Relaxed structures from a DFT study of Al(CH3CH(CH3)O)(C2H5) adsorbed on Al-terminated Al3Ti(110)

They can include metastable forms and reference structures, such as a clean host or a free molecule. Learned potentials proposed many of the starting structures, and made any amorphous part.

A slab (Al67C5H12OTi18), relaxed in rev-vdW-DF2 with the first 48 atoms held:
103
Lattice="10.842 0 0 -2.7105 12.9145 0 0 0 25" pbc="T T F"
Al 1.355 2.152 6
Al 4.066 2.152 6
Al 6.776 2.152 6
Al 9.487 2.152 6
Al -1.355 6.457 6
Al 1.355 6.457 6
Al 4.066 6.457 6
Al 6.776 6.457 6
Al -1.355 10.762 6
Al 1.355 10.762 6
Al 4.066 10.762 6
Al 6.776 10.762 6
Al 0 0 7.355
Ti 2.711 0 7.355
Al 5.421 0 7.355
Ti 8.132 0 7.355
Ti 0 4.305 7.355
Al 2.71 4.305 7.355
Ti 5.421 4.305 7.355
Al 8.132 4.305 7.355
Al 0 8.61 7.355
Ti 2.711 8.61 7.355
Al 5.421 8.61 7.355
Ti 8.131 8.61 7.355
Al 1.355 2.152 8.71
Al 4.066 2.152 8.71
Al 6.776 2.152 8.71
Al 9.487 2.152 8.71
Al -1.355 6.457 8.71
Al 1.355 6.457 8.71
Al 4.066 6.457 8.71
Al 6.776 6.457 8.71
Al -1.355 10.762 8.71
Al 1.355 10.762 8.71
Al 4.066 10.762 8.71
Al 6.776 10.762 8.71
Ti 0 0 10.066
Al 2.711 0 10.066
Ti 5.421 0 10.066
Al 8.132 0 10.066
Al 0 4.305 10.066
Ti 2.71 4.305 10.066
Al 5.421 4.305 10.066
Ti 8.132 4.305 10.066
Ti 0 8.61 10.066
Al 2.711 8.61 10.066
Ti 5.421 8.61 10.066
Al 8.131 8.61 10.066
Al 9.48 2.149 11.417
Al 1.347 2.15 11.41
Al 4.061 2.156 11.408
Al 6.774 2.16 11.383
Al -1.354 6.456 11.41
Al 1.358 6.453 11.409
Al 4.067 6.46 11.407
Al 6.778 6.46 11.412
Al -1.357 10.759 11.376
Al 1.355 10.759 11.408
Al 4.063 10.766 11.382
Al 6.77 10.762 11.436
Ti 2.702 0 12.778
Ti -0.005 4.294 12.795
Ti 5.414 4.313 12.787
Ti 2.715 8.609 12.779
Ti 8.144 8.619 12.787
Ti 5.396 12.907 12.79
Al 5.387 0.019 12.914
Al 8.128 12.875 12.92
Al 2.703 4.305 12.969
Al 8.128 4.298 12.978
Al 0.013 8.588 12.955
Al 5.437 8.645 12.986
Al 6.729 2.179 14.006
Al -1.307 10.742 13.999
Al 4.01 10.754 13.989
Al 1.345 2.139 14.064
Al 4.044 2.15 14.065
Al 9.486 2.127 14.061
Al 1.355 6.455 14.066
Al 4.069 6.461 14.057
Al 6.782 6.467 14.063
Al 9.481 6.457 14.064
Al 1.35 10.765 14.061
Al 6.855 10.728 14.208
Al 5.35 12.753 15.484
O 6.547 11.388 15.957
H 7.88 9.11 16.657
H -1.654 11.338 16.78
H 6.227 0.89 16.909
C 7.237 0.516 17.162
H 8.192 2.495 17.204
H 6.187 9.065 17.223
C 7.091 11.038 17.268
H -2.5 12.817 17.302
C 7.172 9.526 17.392
C -2.414 11.733 17.473
C 8.035 1.627 17.867
H 4.358 12.585 17.854
H 6.363 11.428 18
H 9.035 1.283 18.18
H 7.519 9.248 18.398
H -2.055 11.57 18.5
H 7.524 2 18.77

A slab (Al67C5H12OTi18), relaxed in rev-vdW-DF2 with the first 48 atoms held:
103
Lattice="10.842 0 0 -2.7105 12.9145 0 0 0 25" pbc="T T F"
Al 1.355 2.152 6
Al 4.066 2.152 6
Al 6.776 2.152 6
Al 9.487 2.152 6
Al -1.355 6.457 6
Al 1.355 6.457 6
Al 4.066 6.457 6
Al 6.776 6.457 6
Al -1.355 10.762 6
Al 1.355 10.762 6
Al 4.066 10.762 6
Al 6.776 10.762 6
Al 0 0 7.355
Ti 2.711 0 7.355
Al 5.421 0 7.355
Ti 8.132 0 7.355
Ti 0 4.305 7.355
Al 2.71 4.305 7.355
Ti 5.421 4.305 7.355
Al 8.132 4.305 7.355
Al 0 8.61 7.355
Ti 2.711 8.61 7.355
Al 5.421 8.61 7.355
Ti 8.131 8.61 7.355
Al 1.355 2.152 8.71
Al 4.066 2.152 8.71
Al 6.776 2.152 8.71
Al 9.487 2.152 8.71
Al -1.355 6.457 8.71
Al 1.355 6.457 8.71
Al 4.066 6.457 8.71
Al 6.776 6.457 8.71
Al -1.355 10.762 8.71
Al 1.355 10.762 8.71
Al 4.066 10.762 8.71
Al 6.776 10.762 8.71
Ti 0 0 10.066
Al 2.711 0 10.066
Ti 5.421 0 10.066
Al 8.132 0 10.066
Al 0 4.305 10.066
Ti 2.71 4.305 10.066
Al 5.421 4.305 10.066
Ti 8.132 4.305 10.066
Ti 0 8.61 10.066
Al 2.711 8.61 10.066
Ti 5.421 8.61 10.066
Al 8.131 8.61 10.066
Al 4.065 2.149 11.383
Al 6.776 2.149 11.405
Al 1.35 2.153 11.431
Al 9.484 2.156 11.385
Al -1.358 6.465 11.382
Al 1.349 6.454 11.419
Al 4.058 6.454 11.409
Al 6.771 6.461 11.411
Al -1.354 10.765 11.412
Al 1.357 10.761 11.409
Al 4.068 10.758 11.409
Al 6.777 10.764 11.407
Ti 2.723 0.008 12.788
Ti 8.136 0.001 12.78
Ti -0.024 4.299 12.794
Ti 5.414 4.303 12.78
Ti 2.706 8.599 12.795
Ti 8.125 8.618 12.787
Al 2.711 4.267 12.912
Al 8.098 4.321 12.918
Al 0.013 0.032 12.982
Al -0.004 8.604 12.981
Al 5.414 8.611 12.969
Al 2.724 12.895 12.951
Al 4.117 2.13 14.011
Al 9.44 2.155 13.995
Al 9.439 6.482 14.006
Al 6.776 2.152 14.057
Al 1.358 6.433 14.064
Al 4.058 6.445 14.062
Al 6.756 6.455 14.067
Al -1.349 10.774 14.065
Al 1.351 10.765 14.063
Al 4.066 10.762 14.065
Al 6.78 10.767 14.058
Al 1.429 2.114 14.18
Al 0.01 4.163 15.501
O 1.192 2.764 15.932
H 7.905 4.164 16.614
H 2.717 1.651 16.736
H 3.398 4.041 16.732
H -1.124 5.892 17.027
C 2.005 2.419 17.096
C -0.908 4.814 17.145
C 8.624 4.062 17.445
H 8.794 2.982 17.589
C 2.786 3.64 17.555
H 0.568 0.945 17.763
H 2.11 4.432 17.91
H -0.226 4.749 18.012
C 1.115 1.809 18.166
H 3.459 3.37 18.383
H 8.126 4.439 18.353
H 0.387 2.544 18.538
H 1.725 1.467 19.015

A slab (Al67C5H12OTi18), relaxed in rev-vdW-DF2 with the first 48 atoms held:
103
Lattice="10.842 0 0 -2.7105 12.9145 0 0 0 25" pbc="T T F"
Al 1.355 2.152 6
Al 4.066 2.152 6
Al 6.776 2.152 6
Al 9.487 2.152 6
Al -1.355 6.457 6
Al 1.355 6.457 6
Al 4.066 6.457 6
Al 6.776 6.457 6
Al -1.355 10.762 6
Al 1.355 10.762 6
Al 4.066 10.762 6
Al 6.776 10.762 6
Al 0 0 7.355
Ti 2.711 0 7.355
Al 5.421 0 7.355
Ti 8.132 0 7.355
Ti 0 4.305 7.355
Al 2.71 4.305 7.355
Ti 5.421 4.305 7.355
Al 8.132 4.305 7.355
Al 0 8.61 7.355
Ti 2.711 8.61 7.355
Al 5.421 8.61 7.355
Ti 8.131 8.61 7.355
Al 1.355 2.152 8.71
Al 4.066 2.152 8.71
Al 6.776 2.152 8.71
Al 9.487 2.152 8.71
Al -1.355 6.457 8.71
Al 1.355 6.457 8.71
Al 4.066 6.457 8.71
Al 6.776 6.457 8.71
Al -1.355 10.762 8.71
Al 1.355 10.762 8.71
Al 4.066 10.762 8.71
Al 6.776 10.762 8.71
Ti 0 0 10.066
Al 2.711 0 10.066
Ti 5.421 0 10.066
Al 8.132 0 10.066
Al 0 4.305 10.066
Ti 2.71 4.305 10.066
Al 5.421 4.305 10.066
Ti 8.132 4.305 10.066
Ti 0 8.61 10.066
Al 2.711 8.61 10.066
Ti 5.421 8.61 10.066
Al 8.131 8.61 10.066
Al 1.361 2.147 11.418
Al 4.067 2.158 11.381
Al 6.781 2.156 11.403
Al 9.495 2.15 11.408
Al -1.356 6.46 11.41
Al 1.352 6.459 11.408
Al 4.061 6.453 11.407
Al 6.775 6.456 11.41
Al -1.35 10.763 11.435
Al 1.357 10.767 11.386
Al 4.065 10.759 11.407
Al 6.777 10.761 11.373
Ti 8.138 0 12.777
Ti 0.006 4.3 12.796
Ti 5.427 4.305 12.781
Ti 2.702 8.61 12.783
Ti 8.114 8.616 12.78
Ti 0.023 12.909 12.813
Al 5.455 0.019 12.916
Al 8.133 12.872 12.925
Al 2.714 4.297 12.973
Al 8.14 4.311 12.967
Al -0.017 8.643 12.981
Al 5.403 8.586 12.953
Al 4.113 2.179 14.001
Al 6.719 10.74 13.993
Al 1.4 10.765 14
Al 1.351 2.132 14.064
Al 9.495 2.141 14.062
Al 6.801 2.157 14.052
Al 1.351 6.457 14.059
Al 4.061 6.454 14.063
Al 6.776 6.459 14.064
Al 9.482 6.466 14.063
Al 4.064 10.766 14.06
Al -1.447 10.701 14.201
Al -0.02 12.749 15.519
O -1.165 11.322 15.957
H 8.099 9.159 16.573
H 5.321 1.269 16.842
H 7.052 11.535 16.75
H 4.025 2.479 16.863
H -1.061 8.918 17.116
C 3.347 0.435 17.301
C 8.851 9.473 17.314
C -1.751 10.971 17.252
C 4.388 1.558 17.352
H 8.041 12.871 17.39
C 7.833 11.795 17.483
H 1.036 12.451 17.809
H 2.455 0.729 17.887
H -0.992 11.249 18.002
H 8.486 9.194 18.314
H 4.656 1.837 18.385
H 7.434 11.605 18.49

A slab (Al67C5H12OTi18), relaxed in rev-vdW-DF2 with the first 48 atoms held:
103
Lattice="10.842 0 0 -2.7105 12.9145 0 0 0 25" pbc="T T F"
Al 1.355 2.152 6
Al 4.066 2.152 6
Al 6.776 2.152 6
Al 9.487 2.152 6
Al -1.355 6.457 6
Al 1.355 6.457 6
Al 4.066 6.457 6
Al 6.776 6.457 6
Al -1.355 10.762 6
Al 1.355 10.762 6
Al 4.066 10.762 6
Al 6.776 10.762 6
Al 0 0 7.355
Ti 2.711 0 7.355
Al 5.421 0 7.355
Ti 8.132 0 7.355
Ti 0 4.305 7.355
Al 2.71 4.305 7.355
Ti 5.421 4.305 7.355
Al 8.132 4.305 7.355
Al 0 8.61 7.355
Ti 2.711 8.61 7.355
Al 5.421 8.61 7.355
Ti 8.131 8.61 7.355
Al 1.355 2.152 8.71
Al 4.066 2.152 8.71
Al 6.776 2.152 8.71
Al 9.487 2.152 8.71
Al -1.355 6.457 8.71
Al 1.355 6.457 8.71
Al 4.066 6.457 8.71
Al 6.776 6.457 8.71
Al -1.355 10.762 8.71
Al 1.355 10.762 8.71
Al 4.066 10.762 8.71
Al 6.776 10.762 8.71
Ti 0 0 10.066
Al 2.711 0 10.066
Ti 5.421 0 10.066
Al 8.132 0 10.066
Al 0 4.305 10.066
Ti 2.71 4.305 10.066
Al 5.421 4.305 10.066
Ti 8.132 4.305 10.066
Ti 0 8.61 10.066
Al 2.711 8.61 10.066
Ti 5.421 8.61 10.066
Al 8.131 8.61 10.066
Al 4.068 2.148 11.409
Al 1.357 2.151 11.409
Al 6.777 2.154 11.407
Al 9.488 2.155 11.412
Al 1.354 6.454 11.382
Al 4.065 6.454 11.407
Al 6.774 6.461 11.387
Al 9.481 6.458 11.429
Al -1.362 10.759 11.417
Al 1.347 10.759 11.41
Al 4.061 10.765 11.41
Al 6.774 10.77 11.38
Ti 8.125 0.008 12.786
Ti 0.012 4.312 12.788
Ti 5.426 4.305 12.78
Ti 2.703 8.609 12.781
Ti 8.107 8.605 12.795
Ti -0.005 12.903 12.795
Al -0.001 8.572 12.912
Al 5.387 8.624 12.916
Al 5.414 0.001 12.969
Al 2.724 4.286 12.953
Al 8.144 4.336 12.98
Al 8.127 12.907 12.979
Al 1.407 6.436 14.011
Al 6.726 6.456 14
Al 6.727 10.784 14
Al 1.35 2.154 14.064
Al 4.065 2.151 14.065
Al 6.779 2.156 14.058
Al 9.492 2.163 14.066
Al 4.065 6.459 14.061
Al -1.353 10.734 14.061
Al 1.346 10.751 14.063
Al 4.045 10.76 14.067
Al -1.281 6.416 14.174
Al 8.123 8.444 15.506
O 9.335 7.068 15.927
H 0.16 6.131 16.673
H 7.38 11.293 16.795
H 0.423 8.59 16.952
H 6.145 9.074 16.956
C -0.679 6.729 17.08
C 7.234 9.126 17.152
H 8.981 4.969 17.517
C 7.602 10.554 17.586
C -0.123 7.997 17.704
H -2.166 10.656 17.813
C 9.359 5.863 18.035
H 7.416 8.42 17.981
H -0.928 8.615 18.13
H 8.503 6.42 18.444
H 0.577 7.745 18.513
H 7.045 10.875 18.481
H -0.85 5.535 18.873

A slab (Al67C5H12OTi18), relaxed in rev-vdW-DF2 with the first 48 atoms held:
103
Lattice="10.842 0 0 -2.7105 12.9145 0 0 0 25" pbc="T T F"
Al 1.355 2.152 6
Al 4.066 2.152 6
Al 6.776 2.152 6
Al 9.487 2.152 6
Al -1.355 6.457 6
Al 1.355 6.457 6
Al 4.066 6.457 6
Al 6.776 6.457 6
Al -1.355 10.762 6
Al 1.355 10.762 6
Al 4.066 10.762 6
Al 6.776 10.762 6
Al 0 0 7.355
Ti 2.711 0 7.355
Al 5.421 0 7.355
Ti 8.132 0 7.355
Ti 0 4.305 7.355
Al 2.71 4.305 7.355
Ti 5.421 4.305 7.355
Al 8.132 4.305 7.355
Al 0 8.61 7.355
Ti 2.711 8.61 7.355
Al 5.421 8.61 7.355
Ti 8.131 8.61 7.355
Al 1.355 2.152 8.71
Al 4.066 2.152 8.71
Al 6.776 2.152 8.71
Al 9.487 2.152 8.71
Al -1.355 6.457 8.71
Al 1.355 6.457 8.71
Al 4.066 6.457 8.71
Al 6.776 6.457 8.71
Al -1.355 10.762 8.71
Al 1.355 10.762 8.71
Al 4.066 10.762 8.71
Al 6.776 10.762 8.71
Ti 0 0 10.066
Al 2.711 0 10.066
Ti 5.421 0 10.066
Al 8.132 0 10.066
Al 0 4.305 10.066
Ti 2.71 4.305 10.066
Al 5.421 4.305 10.066
Ti 8.132 4.305 10.066
Ti 0 8.61 10.066
Al 2.711 8.61 10.066
Ti 5.421 8.61 10.066
Al 8.131 8.61 10.066
Al 4.06 2.148 11.419
Al 6.769 2.15 11.409
Al 1.353 2.16 11.382
Al 9.482 2.156 11.41
Al -1.354 6.459 11.408
Al 1.357 6.46 11.411
Al 4.067 6.456 11.409
Al 6.779 6.453 11.409
Al -1.358 10.765 11.38
Al 1.35 10.762 11.435
Al 4.065 10.759 11.378
Al 6.776 10.759 11.406
Ti 8.124 -0.001 12.779
Ti -0.006 4.313 12.786
Ti 5.416 4.295 12.795
Ti 2.724 8.618 12.785
Ti 8.136 8.61 12.779
Ti -0.023 12.908 12.792
Al 10.808 0.018 12.918
Al 2.708 12.874 12.922
Al 2.707 4.3 12.978
Al 8.125 4.305 12.97
Al 0.016 8.644 12.985
Al 5.434 8.589 12.953
Al 1.308 2.18 14.006
Al 4.113 10.742 14.002
Al -1.405 10.761 13.986
Al 4.069 2.132 14.063
Al 6.768 2.138 14.063
Al 9.466 2.15 14.067
Al -1.351 6.462 14.058
Al 1.361 6.466 14.062
Al 4.061 6.458 14.063
Al 6.777 6.456 14.066
Al 6.773 10.762 14.058
Al 1.432 10.721 14.206
Al -0.022 12.782 15.482
O 1.111 11.361 15.957
H 2.522 9.113 16.629
H 3.72 11.412 16.82
H 8.033 12.382 16.929
H 1.418 1.487 17.032
H 0.816 8.985 17.137
C 1.835 0.474 17.174
C 1.636 10.99 17.27
C 1.775 9.48 17.351
H 2.802 12.819 17.418
C 2.938 11.732 17.528
C -1.985 12.439 17.66
H -1.617 11.409 17.803
H 2.611 0.59 17.954
H 0.876 11.326 17.996
H 2.099 9.185 18.36
H 3.297 11.529 18.548
H -2.423 12.763 18.619
